Relaxed point defects in ScTiN2 (R-3m)

Each is one defect in a periodic cell, named by the atoms that it adds and removes. Nearby atoms may have rearranged, and its site needn't be the most stable one. Unless it was free, the lattice is the bulk crystal's, which may come from another functional.

In in place of one Sc atom (InN50Sc24Ti25), relaxed in r2SCAN:
100
Lattice="-7.6707 -4.4287 5.0513 0 8.8574 5.0513 -7.6707 4.4287 -5.0513" pbc="T T T"
Ti -9.221 3.533 -2.496
Ti -6.12 3.533 -2.496
Ti -7.671 6.219 -2.496
N -12.278 1.769 -1.331
N -9.207 1.774 -1.33
N -6.135 1.774 -1.33
N -3.063 1.769 -1.331
N -10.738 4.426 -1.33
N -7.671 4.429 -1.325
N -4.603 4.426 -1.33
N -9.202 7.086 -1.33
N -6.139 7.086 -1.33
N -7.671 9.749 -1.331
Sc -12.266 0 0
Sc -9.206 0 0
Sc -6.135 0 0
Sc -3.076 0 0
In 0 0 0
Sc -10.742 2.655 0.006
Sc -7.671 2.656 0.005
Sc -4.599 2.655 0.006
Sc -1.538 2.664 0
Sc -9.206 5.315 0.005
Sc -6.136 5.315 0.005
Sc -3.068 5.313 0
Sc -7.671 7.975 0.006
Sc -4.603 7.973 0
Sc -6.133 10.622 0
N -10.742 0.888 1.331
N -7.671 0.884 1.332
N -4.6 0.888 1.331
N -12.273 3.539 1.331
N -9.203 3.544 1.335
N -6.139 3.544 1.335
N -3.069 3.539 1.331
N -10.741 6.201 1.332
N -7.671 6.198 1.335
N -4.601 6.201 1.332
N -9.202 8.859 1.331
N -6.14 8.859 1.331
N -13.791 0.895 1.36
N -1.551 0.895 1.36
N -7.671 11.495 1.36
Ti -10.74 -0.888 2.526
Ti -7.671 -0.859 2.517
Ti -4.601 -0.888 2.526
Ti -12.25 1.785 2.534
Ti -9.205 1.771 2.526
Ti -6.136 1.771 2.526
Ti -3.092 1.785 2.534
Ti -13.81 4.429 2.526
Ti -10.739 4.429 2.526
Ti -7.671 4.429 2.526
Ti -4.602 4.429 2.526
Ti -1.532 4.429 2.526
Ti -12.25 7.072 2.517
Ti -9.205 7.086 2.526
Ti -6.136 7.086 2.526
Ti -3.092 7.072 2.517
Ti -10.74 9.745 2.526
Ti -7.671 9.716 2.534
Ti -4.601 9.745 2.526
N -7.671 -2.638 3.692
N -9.202 -0.001 3.72
N -6.14 -0.001 3.72
N -10.741 2.656 3.72
N -7.671 2.66 3.716
N -4.601 2.656 3.72
N -12.273 5.318 3.72
N -9.203 5.313 3.716
N -6.139 5.313 3.716
N -3.069 5.318 3.72
N -13.791 7.962 3.692
N -10.742 7.969 3.72
N -7.671 7.974 3.72
N -4.6 7.969 3.72
N -1.551 7.962 3.692
Sc -7.671 0.882 5.045
Sc -9.206 3.542 5.046
Sc -6.136 3.542 5.046
Sc -10.742 6.202 5.045
Sc -7.671 6.201 5.046
Sc -4.599 6.202 5.045
Sc -6.133 -1.765 5.051
Sc -4.603 0.885 5.051
Sc -3.068 3.544 5.051
Sc -1.538 6.194 5.051
N -7.671 -0.891 6.382
N -9.202 1.771 6.381
N -6.139 1.771 6.381
N -10.738 4.431 6.381
N -7.671 4.429 6.376
N -4.603 4.431 6.381
N -12.278 7.089 6.382
N -9.207 7.084 6.381
N -6.135 7.084 6.381
N -3.063 7.089 6.382
Ti -7.671 2.638 7.548
Ti -9.221 5.324 7.548
Ti -6.12 5.324 7.548

In in place of one Ti atom (InN50Sc25Ti24), relaxed in r2SCAN:
100
Lattice="-7.6707 -4.4287 5.0513 0 8.8574 5.0513 -7.6707 4.4287 -5.0513" pbc="T T T"
Ti -9.205 3.543 -2.525
Ti -6.136 3.543 -2.525
Ti -7.671 6.201 -2.525
N -12.28 1.768 -1.334
N -9.205 1.774 -1.331
N -6.137 1.774 -1.331
N -3.062 1.768 -1.334
N -10.737 4.428 -1.331
N -7.671 4.429 -1.321
N -4.604 4.428 -1.331
N -9.203 7.085 -1.331
N -6.139 7.085 -1.331
N -7.671 9.751 -1.334
Sc -12.279 0 0
Sc -9.206 0 0
Sc -6.135 0 0
Sc -3.063 0 0
Sc 0 0 0
Sc -10.756 2.648 -0.017
Sc -7.671 2.645 -0.009
Sc -4.586 2.648 -0.017
Sc -1.531 2.652 0
Sc -9.216 5.321 -0.009
Sc -6.126 5.321 -0.009
Sc -3.068 5.313 0
Sc -7.671 7.991 -0.017
Sc -4.603 7.973 0
Sc -6.139 10.634 0
N -13.813 0.882 1.334
N -10.743 0.883 1.335
N -7.671 0.878 1.333
N -4.598 0.883 1.335
N -1.528 0.882 1.334
N -12.278 3.541 1.335
N -9.277 3.501 1.29
N -6.064 3.501 1.29
N -3.063 3.541 1.335
N -10.746 6.204 1.333
N -4.596 6.204 1.333
N -7.671 6.284 1.29
N -9.205 8.863 1.335
N -6.136 8.863 1.335
N -7.671 11.521 1.334
Ti -10.745 -0.897 2.526
Ti -7.671 -0.885 2.527
Ti -4.596 -0.897 2.526
Ti -9.231 1.726 2.526
Ti -6.11 1.726 2.526
Ti -12.272 1.772 2.524
Ti -3.069 1.772 2.524
Ti -13.82 4.429 2.526
Ti -10.792 4.429 2.526
In -7.671 4.429 2.526
Ti -4.549 4.429 2.526
Ti -1.521 4.429 2.526
Ti -12.272 7.085 2.527
Ti -9.231 7.132 2.526
Ti -6.11 7.132 2.526
Ti -3.069 7.085 2.527
Ti -7.671 9.742 2.524
Ti -10.745 9.754 2.526
Ti -4.596 9.754 2.526
N -7.671 -2.664 3.718
N -9.205 -0.005 3.717
N -6.136 -0.005 3.717
N -10.746 2.653 3.719
N -4.596 2.653 3.719
N -12.278 5.317 3.717
N -3.063 5.317 3.717
N -13.813 7.975 3.718
N -10.743 7.975 3.717
N -7.671 7.98 3.719
N -4.598 7.975 3.717
N -1.528 7.975 3.718
N -7.671 2.574 3.762
N -9.277 5.356 3.762
N -6.064 5.356 3.762
Sc -6.139 -1.776 5.051
Sc -7.671 0.866 5.069
Sc -4.603 0.885 5.051
Sc -9.216 3.537 5.06
Sc -6.126 3.537 5.06
Sc -3.068 3.544 5.051
Sc -10.756 6.21 5.069
Sc -7.671 6.213 5.06
Sc -4.586 6.21 5.069
Sc -1.531 6.205 5.051
N -7.671 -0.894 6.385
N -9.203 1.773 6.383
N -6.139 1.773 6.383
N -10.737 4.43 6.383
N -7.671 4.429 6.372
N -4.604 4.43 6.383
N -12.28 7.09 6.385
N -9.205 7.084 6.383
N -6.137 7.084 6.383
N -3.062 7.09 6.385
Ti -7.671 2.657 7.577
Ti -9.205 5.315 7.577
Ti -6.136 5.315 7.577

In in place of one N atom (InN49Sc25Ti25), relaxed in r2SCAN:
100
Lattice="-7.6707 -4.4287 5.0513 0 8.8574 5.0513 -7.6707 4.4287 -5.0513" pbc="T T T"
Sc -7.671 4.429 -5.016
Ti -9.428 3.414 -2.659
Ti -5.914 3.414 -2.659
Ti -7.671 6.458 -2.659
N -9.23 1.733 -1.337
N -6.112 1.733 -1.337
N -12.273 1.772 -1.343
N -3.069 1.772 -1.343
N -10.785 4.427 -1.337
In -7.671 4.429 -1.341
N -4.556 4.427 -1.337
N -9.226 7.127 -1.337
N -6.115 7.127 -1.337
N -7.671 9.743 -1.343
Sc -10.727 2.664 -0.006
Sc -4.614 2.664 -0.006
Sc -7.671 7.958 -0.006
Sc -7.671 2.468 0.177
Sc -9.369 5.409 0.177
Sc -5.973 5.409 0.177
N -13.773 0.905 1.295
N -10.734 0.888 1.332
N -4.608 0.888 1.332
N -1.568 0.905 1.295
N -12.269 3.547 1.332
N -3.073 3.547 1.332
N -9.206 8.852 1.332
N -6.136 8.852 1.332
N -7.671 11.475 1.295
N -7.671 0.812 1.377
N -9.223 3.532 1.368
N -6.118 3.532 1.368
N -10.803 6.237 1.377
N -7.671 6.221 1.368
N -4.539 6.237 1.377
Ti -10.711 -0.886 2.53
Ti -7.671 -0.884 2.525
Ti -4.63 -0.886 2.53
Ti -12.286 1.764 2.517
Ti -9.235 1.781 2.545
Ti -6.107 1.781 2.545
Ti -3.056 1.764 2.517
Ti -10.745 4.398 2.545
Ti -7.671 4.429 2.539
Ti -4.596 4.398 2.545
Ti -13.794 4.453 2.53
Ti -1.547 4.453 2.53
Ti -12.272 7.085 2.525
Ti -9.181 7.107 2.545
Ti -6.16 7.107 2.545
Ti -3.07 7.085 2.525
Ti -10.753 9.72 2.53
Ti -4.588 9.72 2.53
Ti -7.671 9.758 2.517
N -7.671 -2.665 3.719
N -9.199 0 3.719
N -6.143 0 3.719
N -10.74 2.657 3.73
N -7.671 2.665 3.723
N -4.602 2.657 3.73
N -12.27 5.32 3.719
N -9.198 5.31 3.723
N -6.144 5.31 3.723
N -3.071 5.32 3.719
N -13.814 7.976 3.719
N -10.742 7.966 3.719
N -7.671 7.972 3.73
N -4.599 7.966 3.719
N -1.527 7.976 3.719
Sc -9.221 -1.772 5.026
Sc -6.121 -1.772 5.026
Sc -10.713 0.886 5.04
Sc -7.671 0.904 5.041
Sc -4.629 0.886 5.04
Sc -12.26 3.566 5.04
Sc -3.082 3.566 5.04
Sc -13.816 6.187 5.026
Sc -10.723 6.191 5.041
Sc -4.619 6.191 5.041
Sc -1.526 6.187 5.026
Sc -9.218 8.834 5.04
Sc -6.124 8.834 5.04
Sc -12.266 8.871 5.026
Sc -3.076 8.871 5.026
Sc -9.198 3.547 5.061
Sc -6.144 3.547 5.061
Sc -7.671 6.192 5.061
N -7.671 -0.807 6.325
N -12.205 7.046 6.325
N -3.137 7.046 6.325
N -9.203 1.788 6.385
N -6.139 1.788 6.385
N -10.724 4.423 6.385
N -7.671 4.429 6.386
N -4.617 4.423 6.385
N -9.192 7.076 6.385
N -6.149 7.076 6.385
Ti -7.671 2.678 7.58
Ti -9.187 5.304 7.58
Ti -6.154 5.304 7.58
